Relaxed surfaces of Mg5Te4S (I-4m2)

Miller indices refer to the conventional cell with roughly a = 4.5 Å, c = 31.3 Å. A slab's termination, or an adsorbate's site, needn't be the most stable one. Unless it was free, the lattice is the bulk crystal's, which may come from another functional.

A (1 1 10) slab (25 Mg, 5 S and 20 Te atoms), relaxed in r2SCAN+rVV10 with the first 10 atoms held:
50
Lattice="6.3174 0 0 0 22.1043 0 0 0 23.718" pbc="T T F"
Mg 0 12.525 11.58
Te 4.738 14.795 11.641
Mg 0 17.072 11.709
Te 4.738 19.356 11.784
Te 4.738 1.819 11.934
S 4.738 10.587 11.859
Mg 0 21.64 11.859
Mg 0 4.103 12.009
Te 4.738 6.38 12.077
Mg 0 8.65 12.138
Te 4.545 19.363 7.025
Te 4.587 1.831 7.152
Te 4.584 6.365 7.276
Te 4.588 10.866 7.416
S 4.711 14.895 7.552
Mg 5.686 17.033 7.815
Mg 5.868 21.62 7.759
Mg 5.905 4.083 7.893
Mg 5.904 8.598 8.048
Mg 6.073 13.018 8.079
Mg 3.104 14.742 9.369
Te 1.588 17.082 9.426
Mg 3.174 19.374 9.425
Mg 3.215 1.823 9.553
Te 1.593 21.655 9.585
Te 1.61 4.095 9.739
Mg 3.238 6.363 9.691
S 1.592 12.783 9.665
Mg 3.238 10.874 9.828
Te 1.615 8.618 9.881
Te 1.615 12.557 13.837
Mg 3.238 10.301 13.89
Mg 3.238 14.812 14.027
Te 1.61 17.08 13.979
S 1.592 8.391 14.053
Te 1.593 21.624 14.133
Mg 3.215 19.352 14.165
Mg 3.174 1.8 14.293
Te 1.588 4.093 14.292
Mg 3.104 6.433 14.349
Mg 6.073 8.157 15.639
Mg 5.904 12.577 15.67
Mg 5.905 17.092 15.825
Mg 5.686 4.141 15.903
Mg 5.868 21.659 15.959
S 4.711 6.28 16.166
Te 4.588 10.309 16.302
Te 4.584 14.81 16.442
Te 4.587 19.344 16.566
Te 4.545 1.812 16.693

A (100) slab (25 Mg, 5 S and 20 Te atoms), relaxed in r2SCAN+rVV10:
50
Lattice="4.4671 0 0 0 30.9299 0 0 0 23.2542" pbc="T T F"
Te 0 5.135 6.898
Te 0 17.128 6.895
Te 0 29.358 6.877
Te 0 10.419 6.963
S 0 23.169 7.405
Mg 2.234 3.775 7.601
Mg 2.234 15.776 7.587
Mg 2.234 22.263 7.612
Mg 2.234 28.014 7.586
Mg 2.234 9.148 7.793
Mg 0 12.003 9.225
Mg 0 30.856 9.2
Te 2.234 1.592 9.276
Te 2.234 13.666 9.335
Mg 0 18.522 9.288
Mg 0 6.384 9.369
Te 2.234 20.17 9.383
Te 2.234 26.01 9.447
Mg 0 24.353 9.516
S 2.234 7.524 9.576
Mg 2.234 3.082 11.627
Te 0 4.724 11.627
Mg 2.234 8.865 11.627
Te 0 10.523 11.627
Mg 2.234 15.258 11.627
Te 0 16.934 11.627
Mg 2.234 21.805 11.627
S 0 23.048 11.627
Mg 2.234 27.723 11.627
Te 0 29.397 11.627
S 2.234 7.524 13.678
Mg 0 24.353 13.738
Te 2.234 26.01 13.807
Mg 0 6.384 13.886
Te 2.234 13.666 13.919
Te 2.234 20.17 13.871
Te 2.234 1.592 13.979
Mg 0 12.003 14.029
Mg 0 18.522 13.966
Mg 0 30.856 14.054
Mg 2.234 9.148 15.461
Mg 2.234 22.263 15.642
Mg 2.234 3.775 15.654
Mg 2.234 15.776 15.667
Mg 2.234 28.014 15.668
S 0 23.169 15.849
Te 0 10.419 16.291
Te 0 5.135 16.356
Te 0 17.128 16.359
Te 0 29.358 16.377

A (101) slab (15 Mg, 3 S and 12 Te atoms), relaxed in r2SCAN+rVV10 with the first 10 atoms held:
30
Lattice="4.4671 0 0 -2.2335 15.6254 0 0 0 26.9505" pbc="T T F"
Mg 0 11.399 11.581
Te 2.234 13.033 11.817
Mg 2.234 2.311 12.525
Te 0 3.936 12.76
Mg 2.234 7.839 13.324
Te 0 9.454 13.557
Mg 2.234 14.348 14.264
Te 2.234 0.357 14.5
Mg 0 5.232 15.204
S 2.234 6.376 15.369
Te 2.234 13.986 7.195
Mg 0 12.619 7.734
Te 0 4.846 8.056
Mg 2.234 3.395 8.597
Te 0 10.134 8.96
Mg 2.234 8.772 9.681
Mg 2.234 15.02 9.801
Te 2.234 1.046 10.014
Mg 0 5.718 10.686
S 2.234 6.863 11.032
Mg 0 10.677 16.175
Te 2.234 12.36 16.159
Mg 2.234 1.58 17.103
Te 0 3.189 17.089
Mg 2.234 7.434 17.726
Te 0 8.943 18.188
Mg 2.234 14.121 18.278
Mg 0 5.039 19.173
Te 0 15.358 19.154
S 2.234 5.77 19.513

A (118) slab (50 Mg, 10 S and 40 Te atoms), relaxed in r2SCAN+rVV10 with the first 38 atoms held:
100
Lattice="12.6348 0 0 3.1587 19.9701 0 0 0 26.5506" pbc="T T F"
S 4.738 16.965 11.186
S 11.055 16.965 11.186
Mg 6.317 15.071 11.677
Mg 12.635 15.071 11.677
Te 4.738 12.808 11.868
Te 11.055 12.808 11.868
Mg 6.317 10.537 12.052
Mg 12.635 10.537 12.052
Te 4.738 8.259 12.23
Te 11.055 8.259 12.23
Mg 6.317 5.981 12.409
Mg 12.635 5.981 12.409
Te 4.738 3.703 12.587
Te 11.055 3.703 12.587
Mg 6.317 1.424 12.765
Mg 12.635 1.424 12.765
Te 7.897 19.124 12.949
Te 14.214 19.124 12.949
Mg 3.159 16.861 13.14
Mg 9.476 16.861 13.14
S 7.897 14.966 13.632
S 14.214 14.966 13.632
Mg 3.159 13.072 14.123
Mg 9.476 13.072 14.123
Te 7.897 10.809 14.314
Te 14.214 10.809 14.314
Mg 3.159 8.539 14.498
Mg 9.476 8.539 14.498
Te 1.579 6.26 14.676
Te 7.897 6.26 14.676
Mg 3.159 3.982 14.855
Mg 9.476 3.982 14.855
Te 1.579 1.704 15.033
Te 7.897 1.704 15.033
Mg 6.317 19.396 15.211
Mg 12.635 19.396 15.211
Te 4.738 17.125 15.395
Te 11.055 17.125 15.395
Te 4.022 12.411 7.004
Te 11.188 12.263 7.121
Te 10.724 7.634 7.519
Te 4.51 7.809 7.461
Mg 13.862 12.592 7.562
Te 4.551 3.251 7.848
Te 10.844 3.188 7.852
Mg 5.544 10.287 7.916
Mg 12.022 9.891 8.086
Mg 5.835 5.605 8.332
Mg 12.146 5.505 8.383
S 14.184 18.817 8.84
Mg 5.698 1.021 8.881
Mg 12.019 0.993 8.894
S 7.878 18.841 8.854
Te 7.726 14.775 9.282
Te 14.079 14.842 9.309
Mg 9.564 12.721 9.445
Mg 2.976 17.067 9.532
Te 7.784 10.431 9.637
Mg 3.349 12.837 9.602
Mg 9.194 16.992 9.581
Te 14.213 10.4 9.758
Mg 3.192 8.081 9.862
Mg 9.37 8.111 9.899
Te 1.587 5.798 10.145
Mg 3.182 3.511 10.232
Mg 9.484 3.492 10.236
Te 7.878 5.768 10.157
Te 1.596 1.219 10.499
Te 7.908 1.212 10.503
Mg 6.287 18.863 10.673
Mg 12.588 18.853 10.678
Mg 6.399 14.895 15.684
Mg 12.706 14.891 15.692
S 4.718 13.041 16.05
S 11.038 13.017 16.05
Mg 12.468 11.042 16.533
Mg 6.224 11.118 16.561
Te 4.72 8.8 16.736
Mg 12.068 1.951 16.803
Mg 5.898 1.638 16.897
Te 10.956 8.674 16.887
Te 4.91 4.141 17.101
Mg 12.687 6.381 17.097
Mg 9.003 17.281 17.194
Mg 15.32 17.412 17.18
Te 10.731 4.299 17.308
Mg 7.51 5.344 17.256
Mg 2.848 13.007 17.627
Te 13.955 19.698 17.64
Mg 9.209 12.893 17.658
Te 7.591 19.536 17.695
Te 7.719 15.105 18.098
Te 14.034 15.235 18.086
Mg 2.41 9.185 18.234
Mg 8.524 8.883 18.323
S 7.797 11.135 18.391
S 14.024 11.289 18.372
Mg 4.581 6.582 18.506
Te 1.868 6.736 19.222
Te 7.248 6.772 19.524
